Relaxed surfaces of La4Ga6FBr (R3m)

Miller indices refer to the conventional cell with roughly a = 4.2 Å, c = 55.6 Å. A slab's termination, or an adsorbate's site, needn't be the most stable one. Unless it was free, the lattice is the bulk crystal's, which may come from another functional.

A (0001) slab (1 Br, 1 F, 6 Ga and 4 La atoms), relaxed in r2SCAN+rVV10 with the first 5 atoms held:
12
Lattice="4.2407 0 0 -2.1204 3.6726 0 0 0 31.7392" pbc="T T F"
Ga 0 0 12.13
La 0 2.448 14.182
Ga 0 0 16.321
Ga 2.12 1.224 16.524
La 0 2.448 18.69
Br 0 0 7.884
La 0 2.448 9.753
Ga 2.12 1.224 11.702
Ga 2.12 1.224 20.611
Ga 0 0 21.207
La 0 2.448 23.113
F 2.12 1.224 24.1

A (1 0 -1 10) slab (4 Br, 4 F, 24 Ga and 16 La atoms), relaxed in r2SCAN+rVV10 with the first 20 atoms held:
48
Lattice="4.2407 0 0 0 22.2137 0 0 0 27.2909" pbc="T T F"
Ga 0 10.992 11.288
La 2.12 8.363 11.557
Ga 0 5.976 11.666
La 0 14.149 12.137
Ga 2.12 16.415 12.108
Ga 2.12 11.497 12.422
La 2.12 19.912 12.733
Ga 0 17.558 12.82
F 0 21.211 13.342
Ga 0 6.963 13.949
Br 0 2.38 14.042
La 2.12 4.714 13.967
Ga 2.12 13.015 14.353
La 0 10.387 14.622
Ga 2.12 8 14.731
La 2.12 16.173 15.202
Ga 0 18.439 15.172
Ga 0 13.521 15.486
La 0 21.936 15.797
Ga 2.12 19.582 15.885
Ga 0 2.746 7.828
La 2.12 0.666 7.927
Br 0 20.527 7.92
Ga 2.12 8.553 8.376
La 0 6.283 8.455
Ga 2.12 3.743 8.686
Ga 0 14.366 8.958
La 2.12 12.045 9.064
Ga 0 9.456 9.292
Ga 2.12 15.376 9.782
La 0 17.902 9.825
F 2.12 19.132 10.275
Ga 2.12 4.988 10.845
Br 2.12 0.344 10.973
La 0 2.703 10.951
F 2.12 1.195 16.38
La 0 6.912 16.958
Ga 2.12 9.221 16.982
Br 2.12 4.597 17.18
Ga 0 15.035 17.491
La 2.12 12.511 17.722
Ga 0 10.233 17.791
Ga 2.12 20.551 18.22
La 0 18.193 18.286
Ga 2.12 15.9 18.414
La 2.12 1.697 18.679
Ga 0 21.568 18.906
F 0 2.726 19.053

A (11-20) slab (5 Br, 5 F, 30 Ga and 20 La atoms), relaxed in r2SCAN+rVV10:
60
Lattice="7.3451 0 0 2.4484 18.536 0 0 0 24.1214" pbc="T T F"
Ga 7.356 12.209 7.643
Ga 7.367 15.984 7.65
Ga 2.474 1.781 7.671
Ga 4.882 11.713 7.656
La 2.562 14.101 7.695
Ga 4.889 16.608 7.676
La 9.709 18.494 7.719
Ga 4.881 2.449 7.828
Br 7.432 7.749 7.805
La 2.344 10.005 7.762
La 7.411 4.435 8.128
F 2.188 5.292 8.376
Br 3.622 7.846 9.817
La 6.12 9.752 9.835
Ga 6.137 1.912 9.913
Ga 1.278 2.293 9.935
Ga 8.534 11.718 9.912
Ga 3.694 11.958 9.886
Ga 3.693 16.22 9.872
Ga 8.563 16.287 9.864
La 3.68 4.47 9.97
F 6.161 5.259 10.005
La 6.101 14.082 9.98
La 6.164 18.483 9.977
Ga 2.48 1.902 12.061
Ga 4.934 2.349 12.061
La 7.414 4.384 12.061
F 2.496 5.232 12.061
Br 7.291 7.756 12.061
La 2.42 9.74 12.061
Ga 4.873 11.648 12.061
Ga 7.331 11.976 12.061
La 2.445 14.054 12.061
Ga 7.37 16.221 12.061
Ga 4.893 16.319 12.061
La 2.472 18.479 12.061
F 6.161 5.259 14.116
La 6.101 14.082 14.141
La 6.164 18.483 14.144
Ga 6.137 1.912 14.208
Ga 1.278 2.293 14.186
La 3.68 4.47 14.152
Ga 8.534 11.718 14.209
Ga 3.694 11.958 14.236
Ga 3.693 16.22 14.249
Br 3.622 7.846 14.305
La 6.12 9.752 14.287
Ga 8.563 16.287 14.257
F 2.188 5.292 15.746
La 7.411 4.435 15.993
Ga 4.881 2.449 16.294
Br 7.432 7.749 16.316
La 2.344 10.005 16.36
La 2.562 14.101 16.427
Ga 4.889 16.608 16.445
La 9.709 18.494 16.402
Ga 2.474 1.781 16.45
Ga 4.882 11.713 16.465
Ga 7.356 12.209 16.479
Ga 7.367 15.984 16.472

A (01-18) slab (4 Br, 4 F, 24 Ga and 16 La atoms), relaxed in r2SCAN+rVV10 with the first 20 atoms held:
48
Lattice="4.2407 0 0 0 20.9642 0 0 0 29.0027" pbc="T T F"
La 2.12 8.987 12.341
Ga 0 6.5 12.411
Ga 0 11.742 12.412
F 2.12 14.754 12.619
Br 0 17.481 12.675
Ga 2.12 0.515 13.403
Ga 2.12 5.748 13.399
La 0 3.285 13.482
Ga 0 10.102 14.314
La 2.12 12.949 14.434
Ga 0 0.328 14.688
La 2.12 18.668 14.686
La 0 7.272 15.588
Ga 2.12 4.784 15.658
Ga 2.12 10.026 15.659
F 0 13.039 15.866
Br 2.12 15.765 15.922
Ga 0 4.033 16.646
Ga 0 19.764 16.65
La 2.12 1.57 16.729
Ga 0 14.079 7.907
La 2.12 16.322 8.373
La 0 10.765 9.017
Ga 2.12 8.535 9.167
Ga 2.12 13.436 9.165
Br 2.12 19.233 9.389
F 0 16.581 9.593
La 2.12 5.119 10.202
Ga 0 7.664 10.154
Ga 0 2.857 10.336
Ga 2.12 11.776 11.032
Ga 2.12 2.01 11.329
La 0 14.596 11.329
La 0 20.517 11.335
La 0 11.325 17.63
Ga 2.12 8.53 17.699
Ga 2.12 19.601 17.942
La 0 16.941 18.009
F 2.12 12.129 18.248
La 2.12 5.482 18.836
Ga 0 7.775 18.757
Ga 0 2.893 18.884
Br 0 14.105 19.574
Ga 2.12 2.071 19.887
Ga 2.12 18.176 19.914
La 0 20.826 20.085
Ga 0 17.694 21.207
La 2.12 15.619 21.306

A (11-23) slab (5 Br, 5 F, 30 Ga and 20 La atoms), relaxed in r2SCAN+rVV10 with the first 22 atoms held:
60
Lattice="7.3451 0 0 -1.2242 18.6569 0 0 0 25.8961" pbc="T T F"
La 6.121 18.212 11.162
Ga 2.448 1.45 11.379
Ga 4.897 2.007 11.443
La 0 4.006 11.671
F 2.448 4.75 11.756
Br 0 7.171 12.033
La 2.448 9.147 12.259
Ga 4.897 11.021 12.474
Ga 0 11.453 12.523
La 2.448 13.492 12.756
Ga 0 15.616 12.999
Ga 4.897 15.818 13.022
La 2.448 17.971 13.269
Ga 6.121 1.209 13.485
Ga 1.224 1.766 13.549
La 3.673 3.765 13.778
F 6.121 4.509 13.863
Br 3.673 6.93 14.14
La 6.121 8.906 14.366
Ga 1.224 10.78 14.58
Ga 3.673 11.212 14.63
La 6.121 13.251 14.863
Br 0.225 7.922 7.843
La 2.349 10.05 7.985
Ga 4.907 11.76 8.134
Ga 0.028 12.288 8.189
La 2.579 14.098 8.444
Ga -0.004 15.898 8.604
Ga 4.868 16.548 8.693
La 2.35 18.44 8.977
Ga 6.079 1.713 9.137
Ga 1.168 2.195 9.347
Br 3.575 7.591 9.691
La 3.71 4.169 9.777
La 6.138 9.476 10.001
F 5.696 5.126 10.379
Ga 1.203 11.423 10.362
Ga 3.708 11.666 10.365
La 6.083 13.777 10.733
Ga 1.196 16.007 10.849
Ga 3.679 15.95 10.852
Ga 3.689 15.435 15.16
Ga 1.21 15.48 15.166
La 6.118 17.688 15.405
Ga 2.409 0.948 15.601
Ga 4.904 1.221 15.602
La -0.054 3.583 15.8
F 2.438 4.219 15.951
Br 0.272 6.755 16.16
La 2.41 8.93 16.538
F 5.229 4.493 16.675
Ga 4.906 10.637 16.805
Ga 0.029 10.967 16.869
La 2.523 13.002 17.051
Ga 0.03 15.034 17.327
Ga 4.892 15.313 17.346
La 2.419 17.431 17.542
La 3.71 3.061 17.673
Ga 6.075 0.97 17.833
Ga 1.159 1.186 17.774

A (0 1 -1 11) slab (4 Br, 4 F, 24 Ga and 16 La atoms), relaxed in r2SCAN+rVV10 with the first 20 atoms held:
48
Lattice="4.2407 0 0 2.1204 22.9111 0 0 0 27.0872" pbc="T T F"
Ga 4.241 19.448 11.369
Ga 2.12 13.993 11.945
La 2.12 22.249 11.89
Ga 4.241 7.928 12.079
La 4.241 16.465 12.228
La 2.12 10.659 12.55
Ga 2.12 19.182 12.689
Ga 4.241 13.109 12.816
La 4.241 4.963 12.951
Ga 2.12 7.561 13.325
F 4.241 22.135 13.321
Br 4.241 1.915 13.763
Ga 2.12 17.289 14.34
Ga 4.241 11.834 14.916
La 4.241 20.09 14.862
Ga 2.12 5.77 15.05
La 2.12 14.307 15.199
La 4.241 8.501 15.521
Ga 4.241 17.024 15.66
Ga 2.12 10.951 15.788
Br 4.241 5.949 8.108
Ga 2.12 22.118 8.498
Ga 4.241 16.481 9.036
La 2.12 1.389 9.192
La 2.12 18.707 9.195
Ga 2.12 10.688 9.376
La 4.241 12.944 9.558
Ga 4.241 21.338 9.687
La 2.12 7.24 9.834
Ga 2.12 15.473 9.883
Ga 4.241 9.722 10.255
F 4.241 1.516 10.487
Br 2.12 4.124 10.816
La 2.12 2.792 15.946
Ga 4.241 5.416 16.31
F 2.12 20.011 16.34
Br 4.241 22.617 16.868
Ga 4.241 15.272 17.483
Ga 2.12 9.492 17.843
La 2.12 18.007 17.754
Ga 4.241 3.693 18.041
La 4.241 12.07 18.16
Ga 2.12 14.357 18.401
F 4.241 18.856 18.549
La 2.12 6.303 18.59
Ga 4.241 8.526 18.717
La 4.241 0.901 18.905
Ga 2.12 2.953 19.198

A (21-34) slab (8 Br, 8 F, 48 Ga and 32 La atoms), relaxed in r2SCAN+rVV10 with the first 38 atoms held:
96
Lattice="11.2199 0 0 -1.6028 18.6282 0 0 0 27.1378" pbc="T T F"
La 10.418 4.909 11.519
La 1.603 10.104 11.465
Ga 4.007 12.027 11.738
Ga 6.411 16.675 11.739
F 1.603 5.7 11.905
La 10.418 0.45 11.964
Ga 1.603 2.395 12.235
Ga 6.411 12.505 12.155
La 8.816 14.593 12.412
Ga 4.007 2.999 12.639
Br 6.411 8.216 12.583
Ga 0 16.969 12.639
La 8.816 10.242 12.846
La 6.411 5.047 12.9
Ga 0 12.165 13.119
Ga 2.404 16.813 13.12
La 6.411 0.588 13.345
F 8.816 5.837 13.286
Ga 2.404 12.643 13.536
Ga 8.816 2.533 13.616
La 4.809 14.731 13.793
Ga 0 3.137 14.02
Br 2.404 8.354 13.965
Ga 7.213 17.107 14.021
La 4.809 10.38 14.227
La 2.404 5.185 14.281
Ga 7.213 12.303 14.5
Ga 9.617 16.951 14.501
La 2.404 0.726 14.726
F 4.809 5.975 14.667
Ga 9.617 12.781 14.917
Ga 4.809 2.671 14.997
La 0.801 14.868 15.174
Br 9.617 8.492 15.346
Ga 7.213 3.275 15.402
Ga 3.206 17.245 15.402
La 0.801 10.518 15.609
La 9.617 5.323 15.662
La 0.144 0.031 7.977
Br 7.237 7.977 8.315
Ga 2.582 2.146 8.353
Ga 4.911 2.746 8.425
Ga 0.973 16.747 8.582
La 9.588 10.021 8.812
Ga 3.346 16.023 8.82
La 7.257 4.677 9.037
Ga 0.923 11.707 8.955
La 7.042 0.113 9.136
Ga 9.486 2.035 9.303
Ga 3.338 12.411 9.274
F 9.279 5.63 9.603
La 5.767 14.323 9.628
Ga 7.914 16.953 9.7
Ga 0.688 2.612 9.855
Br 3.259 7.932 9.884
La 5.561 10.055 10.004
La 3.261 4.803 10.319
Ga 7.933 11.847 10.301
Ga -0.863 16.647 10.311
F 5.679 5.64 10.565
La 3.258 0.287 10.697
Ga -0.804 12.221 10.742
Ga 5.592 2.301 10.819
La 1.521 14.443 11.027
Br 10.416 8.148 11.12
Ga 3.981 16.713 11.209
Ga 8.031 2.755 11.262
Ga 3.164 12.523 15.895
Ga 5.628 17.202 15.932
F 0.807 6.167 15.986
La 9.678 0.822 16.102
Ga 5.612 12.896 16.341
La 7.949 15.023 16.371
Ga 0.859 2.765 16.492
F 7.719 6.347 16.662
Ga 3.262 3.373 16.792
La 5.581 5.451 16.935
Br 5.549 8.803 16.866
Ga -0.745 17.306 16.854
La 8.02 10.784 17.038
Ga -0.727 12.753 17.324
Ga 1.704 16.987 17.427
La 5.436 1.009 17.53
Ga 1.699 13.286 17.834
Ga 7.927 2.828 17.879
Ga 10.279 3.586 18.029
La 4.198 15.237 18.017
La 1.76 5.55 18.066
Br 1.677 8.76 18.088
La 3.912 11.009 18.342
Ga 6.251 17.908 18.323
F 3.954 6.23 18.481
Ga 8.618 17.116 18.584
Ga 6.274 12.713 18.801
Ga 8.628 13.468 18.868
La -0.099 15.335 19.211

A (11-26) slab (5 Br, 5 F, 30 Ga and 20 La atoms), relaxed in r2SCAN+rVV10 with the first 26 atoms held:
60
Lattice="7.3451 0 0 2.4484 19.0149 0 0 0 27.4983" pbc="T T F"
Ga 3.673 15.322 11.783
Ga 8.569 15.52 11.828
Br 7.345 6.563 11.954
La 6.121 17.632 12.311
La 2.448 8.502 12.398
Ga 6.121 0.477 12.737
Ga 4.897 10.341 12.818
Ga 1.224 1.024 12.862
Ga 7.345 10.765 12.915
La 3.673 2.985 13.311
La 2.448 12.765 13.373
F 6.121 3.715 13.477
Ga 7.345 14.85 13.85
Ga 4.897 15.047 13.895
Br 3.673 6.09 14.021
La 2.448 17.159 14.378
La 6.121 8.029 14.465
Ga 2.448 0.004 14.804
Ga 4.897 0.551 14.929
Ga 8.569 9.868 14.885
Ga 3.673 10.292 14.982
La 7.345 2.512 15.377
La 6.121 12.292 15.44
F 2.448 3.242 15.544
Ga 3.673 14.377 15.917
Ga 8.569 14.574 15.962
Br 7.57 7.843 7.866
La 2.401 9.861 8.268
Ga 4.92 11.595 8.606
Ga 7.389 12.116 8.719
La 2.586 13.87 9.157
Ga 7.352 15.621 9.567
Br 3.627 7.381 9.729
Ga 4.862 16.253 9.719
La 6.145 9.118 10.187
La 2.348 18.095 10.168
Ga 2.418 0.936 10.525
Ga 4.852 1.443 10.796
Ga 8.567 10.998 10.768
Ga 3.719 11.266 10.807
La 7.398 3.347 11.447
La 6.102 13.279 11.408
F 2.134 4.175 11.979
Br 7.507 5.647 15.994
La 6.112 16.646 16.465
La 2.381 7.777 16.606
Ga 8.525 18.548 16.885
Ga 3.669 18.836 16.913
Ga 4.884 9.454 17.075
Ga 7.36 9.788 17.174
La 3.609 1.98 17.35
F 6.049 2.794 17.624
La 2.505 11.802 17.568
Ga 7.377 13.821 18.041
Ga 4.882 14.079 18.098
F 1.721 2.948 18.477
La 2.425 16.161 18.558
Ga 4.858 18.293 19.096
Ga 7.307 18.512 19.089
La 7.394 1.432 19.154

A (11-26) slab (8 Br, 8 F, 48 Ga and 32 La atoms), relaxed in r2SCAN+rVV10 with the first 27 atoms held:
96
Lattice="7.3451 0 0 2.4484 19.0149 0 0 0 33.6991" pbc="T T F"
Ga 2.448 0.004 14.804
Ga 4.897 0.551 14.929
Ga 8.569 9.868 14.885
Ga 3.673 10.292 14.982
La 7.345 2.512 15.377
La 6.121 12.292 15.44
F 2.448 3.242 15.544
Ga 3.673 14.377 15.917
Ga 8.569 14.574 15.962
Br 7.345 5.617 16.088
La 6.121 16.686 16.445
La 2.448 7.557 16.531
Ga 8.569 18.546 16.871
Ga 1.224 0.078 16.996
Ga 4.897 9.395 16.952
Ga 7.345 9.819 17.049
La 3.673 2.039 17.444
La 2.448 11.819 17.507
F 6.121 2.769 17.611
Ga 7.345 13.904 17.984
Ga 4.897 14.102 18.029
Br 3.673 5.144 18.155
La 2.448 16.214 18.512
La 6.121 7.084 18.598
Ga 4.897 18.073 18.938
Ga 1.224 8.922 19.019
Ga 7.345 18.62 19.063
Br 7.51 7.997 7.761
La 2.357 9.983 8.207
Ga 4.863 11.731 8.569
Ga 7.348 12.188 8.666
La 2.554 13.963 9.103
Ga 7.356 15.729 9.492
Br 3.584 7.478 9.621
Ga 4.861 16.142 9.632
La 6.105 9.229 10.121
La 2.374 18.159 10.15
Ga 2.385 1.429 10.718
Ga 4.843 1.445 10.745
Ga 8.521 11.092 10.734
Ga 3.686 11.344 10.775
La 6.083 13.352 11.388
La 7.252 3.362 11.536
Ga 3.672 15.459 11.746
Ga 8.53 15.501 11.744
Br 7.246 6.658 11.75
La 6.114 17.653 12.24
La 2.41 8.622 12.261
Ga 6.077 0.548 12.74
Ga 1.205 0.627 12.764
Ga 4.872 10.435 12.794
Ga 7.337 10.788 12.907
La 2.44 12.826 13.33
La 3.559 2.979 13.438
F 1.225 3.843 13.382
F 5.887 3.757 13.523
Br 3.617 6.194 13.89
Ga 7.347 14.909 13.857
Ga 4.888 15.068 13.894
La 6.107 8.051 14.397
La 2.426 17.128 14.359
Ga 3.67 9.328 19.101
La 7.343 1.582 19.503
La 6.123 11.332 19.622
F 2.439 2.305 19.709
Ga 3.681 13.44 20.059
Ga 8.565 13.583 20.09
Br 7.294 4.732 20.437
La 6.116 15.688 20.584
La 2.458 6.644 20.796
Ga 8.578 17.586 20.951
Ga 4.869 8.555 21.119
Ga 3.68 18.11 21.092
Ga 7.379 8.798 21.215
La 3.684 1.14 21.54
La 2.418 10.909 21.608
F 6.139 1.79 21.762
Ga 4.866 13.046 22.215
Ga 7.357 12.992 22.19
Br 3.839 4.258 22.29
La 2.449 15.216 22.615
La 6.021 6.466 22.879
Ga 4.85 17.109 23.068
Ga 7.347 17.437 23.073
Ga 1.211 8.101 23.355
Ga 3.691 8.556 23.452
La 7.3 0.513 23.56
F 2.41 1.336 23.823
La 6.235 10.435 23.848
Ga 3.695 12.247 24.325
Ga 8.544 12.793 24.417
F 5.485 1.445 24.807
La 6.035 14.725 24.791
Ga 8.526 16.71 25.251
Ga 3.637 17.064 25.291
La 6.188 18.966 25.339

A (10-14) slab (3 Br, 3 F, 18 Ga and 12 La atoms), relaxed in r2SCAN+rVV10 with the first 14 atoms held:
36
Lattice="4.2407 0 0 0 19.1719 0 0 0 27.4437" pbc="T T F"
Ga 0 13.491 11.863
Ga 0 3.131 12.067
La 2.12 15.787 12.522
Br 0 9.323 12.964
Ga 2.12 3.986 13.107
Ga 0 18.364 13.108
La 2.12 11.559 13.639
La 0 6.244 13.777
Ga 0 13.696 14.341
Ga 2.12 18.48 14.343
F 2.12 7.28 14.77
La 0 1.912 14.922
Ga 2.12 14.429 15.413
Ga 2.12 4.069 15.618
La 0 0.134 7.9
Ga 2.12 2.252 8.513
Br 2.12 8.437 9.447
Ga 2.12 17.745 9.409
Ga 0 3.024 9.532
La 0 10.683 10.167
La 2.12 5.326 10.415
Ga 0 17.681 10.701
Ga 2.12 12.661 10.784
F 0 6.351 11.256
La 2.12 1.021 11.467
La 0 16.715 15.975
Ga 0 4.869 16.556
Br 2.12 10.362 16.626
Ga 2.12 0.055 16.73
La 2.12 7.114 17.149
La 0 12.672 17.183
F 0 7.967 17.865
Ga 0 0.001 18.022
Ga 2.12 14.789 17.984
Ga 0 15.653 18.963
La 2.12 17.736 19.597

A (2 1 -3 10) slab (8 Br, 8 F, 48 Ga and 32 La atoms), relaxed in r2SCAN+rVV10 with the first 38 atoms held:
96
Lattice="11.2199 0 0 1.6028 19.1048 0 0 0 26.1473" pbc="T T F"
Ga 3.206 0.99 11.051
La 2.404 18.132 11.064
Ga 11.22 15.721 11.189
La 8.014 3.711 11.326
Ga 5.61 1.647 11.364
F 10.418 4.549 11.593
Br 4.007 7.137 11.901
La 6.411 9.179 11.868
Ga 8.816 11.122 11.86
Ga 4.809 16.142 12.038
Ga 11.22 11.655 12.204
La 2.404 13.758 12.156
Ga 10.418 1.327 12.398
La 9.617 18.468 12.411
Ga 7.213 16.057 12.536
Ga 1.603 1.983 12.711
La 4.007 4.047 12.673
F 6.411 4.885 12.94
Br 11.22 7.473 13.248
La 2.404 9.516 13.215
Ga 4.809 11.458 13.207
Ga 12.021 16.478 13.385
La 9.617 14.094 13.503
Ga 7.213 11.992 13.551
Ga 6.411 1.663 13.745
La 5.61 18.804 13.758
Ga 3.206 16.393 13.883
La 11.22 4.383 14.019
Ga 8.816 2.319 14.058
F 2.404 5.221 14.287
Br 7.213 7.81 14.595
La 9.617 9.852 14.562
Ga 12.021 11.794 14.554
Ga 8.014 16.814 14.731
La 5.61 14.43 14.85
Ga 3.206 12.328 14.898
La 11.22 0.036 15.104
Ga 2.404 1.999 15.091
Br 4.839 6.283 7.686
Ga 9.762 10.036 7.806
La 7.204 8.362 7.931
Ga 0.91 10.666 8.072
La 3.248 12.735 8.191
Ga 5.799 14.807 8.22
Ga 8.129 15.43 8.252
Ga 0.169 0.701 8.548
La 10.524 17.429 8.488
Ga 2.511 1.148 8.604
La 4.875 3.171 8.877
La 3.186 8.564 9.111
Ga 5.545 10.43 9.087
F 6.877 4.202 9.326
Br 0.891 6.443 9.254
Ga 1.525 15.146 9.264
La 10.361 13.093 9.377
Ga 8.046 10.808 9.507
Ga 7.116 0.662 9.553
La 6.33 17.828 9.6
Ga 3.947 15.379 9.815
Ga 9.517 1.206 10.03
La 0.871 3.474 10.185
F 3.301 4.292 10.3
Br 8.04 6.86 10.492
La 10.491 8.811 10.514
Ga 1.609 10.856 10.489
Ga 8.774 15.811 10.647
La 6.447 13.383 10.849
Ga 4.035 11.284 10.86
F 4.901 5.463 15.051
La 7.147 4.715 15.209
Ga 10.46 16.71 15.266
Ga 4.842 2.241 15.545
F 9.588 5.595 15.521
La 5.625 10.296 15.904
Ga 8.068 12.308 15.914
Br 3.206 8.276 16.061
Ga 4.089 17.139 16.115
Ga 10.484 12.763 16.337
La 1.705 14.739 16.309
La 7.251 0.322 16.561
Ga 9.657 2.285 16.554
La 3.121 4.966 16.57
Ga 6.496 17.329 16.692
Ga 0.856 2.925 16.781
La 1.538 10.663 17.203
Br 10.478 8.46 17.263
Ga 3.901 12.419 17.367
Ga 6.268 13.143 17.488
La 8.791 15.138 17.492
Ga 11.112 17.281 17.633
La 10.564 5.306 17.657
Ga 2.275 17.652 17.715
La 3.154 0.712 17.759
Ga 5.496 2.905 17.857
Ga 7.848 3.426 17.893
F 1.538 6.025 17.989

A (21-37) slab (8 Br, 8 F, 48 Ga and 32 La atoms), relaxed in r2SCAN+rVV10 with the first 36 atoms held:
96
Lattice="11.2199 0 0 -5.6099 18.8169 0 0 0 26.6734" pbc="T T F"
Ga -2.404 11.326 11.386
Ga 1.603 2.15 11.58
La 4.007 4.211 11.69
Ga 0 11.834 11.767
La 2.404 13.934 11.869
Ga 4.809 16.321 11.922
F 6.411 5.028 12.017
Ga -4.007 16.2 12.413
Br 0 7.588 12.509
La -1.603 18.614 12.461
Ga 6.411 1.756 12.588
La 2.404 9.627 12.622
Ga 4.809 11.565 12.753
Ga 8.816 2.389 12.947
La 0 4.45 13.057
Ga 7.213 12.073 13.134
La -1.603 14.173 13.237
Ga 0.801 16.56 13.29
F 2.404 5.267 13.384
La 0 0.036 13.828
Ga 3.206 16.439 13.78
Br 7.213 7.827 13.876
Ga 2.404 1.995 13.956
La -1.603 9.866 13.989
Ga 0.801 11.804 14.121
Ga 4.809 2.627 14.315
La 7.213 4.689 14.424
Ga 3.206 12.312 14.502
La 5.61 14.412 14.604
Ga -3.206 16.799 14.657
F -1.603 5.506 14.751
Ga -0.801 16.678 15.148
La 7.213 0.275 15.196
Br 3.206 8.066 15.243
Ga 9.617 2.234 15.323
La 5.61 10.105 15.357
Ga -2.9 15.41 8.081
Br 0.83 7.04 8.22
Ga 5.931 15.61 8.161
La -0.797 17.863 8.423
La 3.184 9.118 8.613
Ga 5.737 10.784 8.63
Ga 7.39 1.215 8.68
Ga 9.7 1.894 8.767
Ga -3.063 11.354 8.941
Ga 1.559 15.891 9.001
La -0.692 13.442 9.098
La 0.847 3.871 9.231
Ga 3.942 15.686 9.607
Ga 3.144 1.325 9.722
F 2.86 4.859 9.737
La -4.868 18.261 9.671
Br 8.095 7.074 9.816
La -0.816 9.198 9.81
Ga 1.531 11.054 9.964
Ga 5.542 1.821 10.202
Ga 4.022 11.469 10.379
La 8.051 4.023 10.507
La 6.43 13.626 10.532
Ga -2.468 16.082 10.492
F -0.727 4.883 10.734
Ga 0.015 16.011 10.995
Br 4.017 7.424 11.058
La 2.423 18.328 11.121
Ga 10.377 1.558 11.188
La 6.466 9.347 11.226
F 0.896 5.683 15.549
Ga -3.231 12.12 15.486
La 3.137 4.915 15.637
Ga 0.824 2.44 15.801
Ga -0.784 12.546 15.915
La 1.586 14.716 15.863
F 5.572 5.728 16.044
Ga 4.015 16.967 16.065
La 3.153 0.438 16.658
Ga -4.756 16.942 16.678
Br -0.79 8.455 16.766
La 1.619 10.505 16.761
Ga 5.64 2.276 16.897
Ga 4.072 12.47 16.9
La -0.898 5.077 17.018
Ga 8.053 3.021 17.075
Ga 6.504 12.956 17.348
La -2.287 14.983 17.378
Ga -0.017 17.463 17.506
La 10.286 0.759 17.9
Br 6.508 8.507 17.931
La -2.473 10.777 18.04
Ga 2.422 17.124 18.035
La 6.55 5.315 18.148
Ga 1.436 2.922 18.169
Ga 3.805 3.392 18.226
Ga -0.13 12.559 18.364
Ga 2.23 13.334 18.449
F 8.735 6.017 18.518
La 4.773 15.162 18.588

A (21-31) slab (8 Br, 8 F, 48 Ga and 32 La atoms), relaxed in r2SCAN+rVV10 with the first 40 atoms held:
96
Lattice="11.2199 0 0 2.4043 18.5418 0 0 0 27.8301" pbc="T T F"
Ga 10.418 12.113 11.684
Br 10.418 7.804 11.792
La 10.418 4.62 11.871
La 10.418 0.141 11.983
La 12.823 14.176 12.096
La 1.603 9.805 12.205
F 1.603 5.38 12.315
Ga 1.603 2.06 12.398
Ga 4.007 16.528 12.5
Ga 4.007 11.702 12.62
Ga 4.007 2.632 12.847
Ga 6.411 16.337 12.967
Ga 6.411 12.148 13.072
Br 6.411 7.839 13.179
La 6.411 4.655 13.259
La 6.411 0.175 13.371
La 8.816 14.21 13.483
La 8.816 9.839 13.592
F 8.816 5.414 13.703
Ga 8.816 2.094 13.786
Ga 11.22 16.563 13.887
Ga 11.22 11.736 14.008
Ga 11.22 2.666 14.234
Ga 2.404 16.372 14.355
Ga 2.404 12.183 14.459
La 2.404 4.689 14.647
Br 2.404 7.874 14.567
La 2.404 0.21 14.758
La 4.809 14.245 14.871
La 4.809 9.874 14.98
F 4.809 5.449 15.09
Ga 4.809 2.129 15.173
Ga 7.213 16.597 15.275
Ga 7.213 11.771 15.395
Ga 7.213 2.701 15.622
Ga 9.617 16.406 15.743
Ga 9.617 12.217 15.847
La 9.617 4.724 16.034
Br 9.617 7.908 15.955
La 9.617 0.245 16.146
La 0.166 0.038 7.974
Ga 2.593 2.155 8.501
Ga 5 16.586 8.462
Ga 4.924 2.705 8.622
Ga 7.358 15.991 8.691
Br 7.254 7.909 8.927
La 7.069 0.073 9.129
Ga 9.508 1.938 9.44
La 7.278 4.577 9.379
La 9.805 14.181 9.379
Ga 11.935 16.744 9.523
La 9.623 9.871 9.594
Ga 12.014 11.697 9.712
Ga 0.708 2.447 10.047
F 9.319 5.473 9.982
Ga 3.217 11.94 10.181
Ga 3.154 16.375 10.151
Br 3.283 7.738 10.511
La 5.571 14.088 10.643
La 3.266 0.088 10.686
La 3.269 4.614 10.682
La 5.571 9.861 10.744
Ga 5.596 2.058 10.984
F 5.685 5.403 10.969
Ga 7.963 11.773 11.11
Ga 8.008 16.384 11.073
Ga 8.037 2.507 11.454
Ga 10.465 16.356 11.535
La 11.971 14.251 16.13
F 0.806 5.533 16.428
La 12.026 9.944 16.417
Ga 0.847 2.086 16.674
Ga 3.241 16.586 16.737
Ga 3.152 11.97 16.808
Ga 3.251 2.694 17.009
F 7.686 5.705 17.041
Ga 5.669 16.298 17.243
La 5.57 4.754 17.319
Ga 5.653 12.258 17.303
La 5.433 0.294 17.586
Br 5.411 8.099 17.554
La 7.937 9.93 17.663
La 8.1 14.471 17.687
Ga 7.902 2.131 18.068
Ga 10.232 16.999 18.182
Ga 10.269 2.828 18.27
Ga 10.445 11.821 18.251
Ga 12.592 16.144 18.425
La 1.75 4.763 18.458
Br 1.651 7.967 18.746
Ga 12.785 12.561 18.83
F 3.94 5.397 18.926
La 4.04 14.4 19.02
La 3.771 10.283 19.157
Ga 8.491 12.19 19.69
Ga 6.132 12.001 19.81
